Relaxed crystal structures

RbAgUSe3 (Cmcm), relaxed in PBE:
{"group": "Cmcm", "cell": {"a": 4.256, "b": 15.446, "c": 10.902}, "sites": [["Rb", "4c", 0, 0.2545, 0.25], ["Ag", "4c", 0, 0.5408, 0.25], ["U", "4a", 0, 0, 0], ["Se", "4c", 0, 0.9369, 0.25], ["Se", "8f", 0, 0.3777, 0.5408]]}

USbSe (P4/nmm), relaxed in PBE:
{"group": "P4/nmm", "origin": 1, "cell": {"a": 4.177, "c": 8.67}, "sites": [["Sb", "2a", 0, 0, 0], ["U", "2c", 0, 0.5, 0.2935], ["Se", "2c", 0, 0.5, 0.6335]]}

LaUSe2 (R-3m), relaxed in PBE:
{"group": "R-3m", "cell": {"a": 4.144, "c": 21.06}, "sites": [["La", "3a", 0, 0, 0], ["U", "3b", 0, 0, 0.5], ["Se", "6c", 0, 0, 0.2453]]}

RbUSe2 (R-3m), relaxed in PBE:
{"group": "R-3m", "cell": {"a": 4.248, "c": 24.245}, "sites": [["Rb", "3a", 0, 0, 0], ["U", "3b", 0, 0, 0.5], ["Se", "6c", 0, 0, 0.2329]]}

SrU2Se4 (I-42d), relaxed in PBE:
{"group": "I-42d", "cell": {"a": 8.895, "c": 8.889}, "sites": [["Sr", "4a", 0, 0, 0], ["U", "8d", 0.6252, 0.25, 0.125], ["Se", "16e", 0.9207, 0.1702, 0.3076]]}

Rb2LaUSe4 (P2/m), relaxed in PBE:
{"group": "P2/m", "cell": {"a": 7.61, "b": 4.385, "c": 8.414, "beta": 107.57}, "sites": [["U", "1a", 0, 0, 0], ["La", "1e", 0.5, 0.5, 0], ["Rb", "1f", 0, 0.5, 0.5], ["Rb", "1g", 0.5, 0, 0.5], ["Se", "2m", 0.7418, 0, 0.2019], ["Se", "2n", 0.2236, 0.5, 0.1976]]}

RbCaU2Se4 (R-3m), relaxed in PBE:
{"group": "R-3m", "cell": {"a": 4.119, "c": 45.702}, "sites": [["Rb", "3a", 0, 0, 0], ["Ca", "3b", 0, 0, 0.5], ["U", "6c", 0, 0, 0.2429], ["Se", "6c", 0, 0, 0.387], ["Se", "6c", 0, 0, 0.1288]]}

RbUTeSe (R-3m), relaxed in PBE:
{"group": "R-3m", "cell": {"a": 4.357, "c": 50.612}, "sites": [["U", "3a", 0, 0, 0], ["U", "3b", 0, 0, 0.5], ["Rb", "6c", 0, 0, 0.2548], ["Se", "6c", 0, 0, 0.364], ["Te", "6c", 0, 0, 0.1301]]}

CsUTeSe (R-3m), relaxed in PBE:
{"group": "R-3m", "cell": {"a": 4.382, "c": 52.832}, "sites": [["U", "3a", 0, 0, 0], ["U", "3b", 0, 0, 0.5], ["Cs", "6c", 0, 0, 0.2545], ["Se", "6c", 0, 0, 0.3624], ["Te", "6c", 0, 0, 0.1319]]}

Rb2AcUSe4 (R-3m), relaxed in PBE:
{"group": "R-3m", "cell": {"a": 4.455, "c": 48.266}, "sites": [["U", "3a", 0, 0, 0], ["Ac", "3b", 0, 0, 0.5], ["Rb", "6c", 0, 0, 0.2521], ["Se", "6c", 0, 0, 0.3646], ["Se", "6c", 0, 0, 0.1305]]}

LaU2Se4 (I-42d), relaxed in PBE:
{"group": "I-42d", "cell": {"a": 8.837, "c": 8.813}, "sites": [["La", "4a", 0, 0, 0], ["U", "8d", 0.6266, 0.25, 0.125], ["Se", "16e", 0.9206, 0.1702, 0.3045]]}
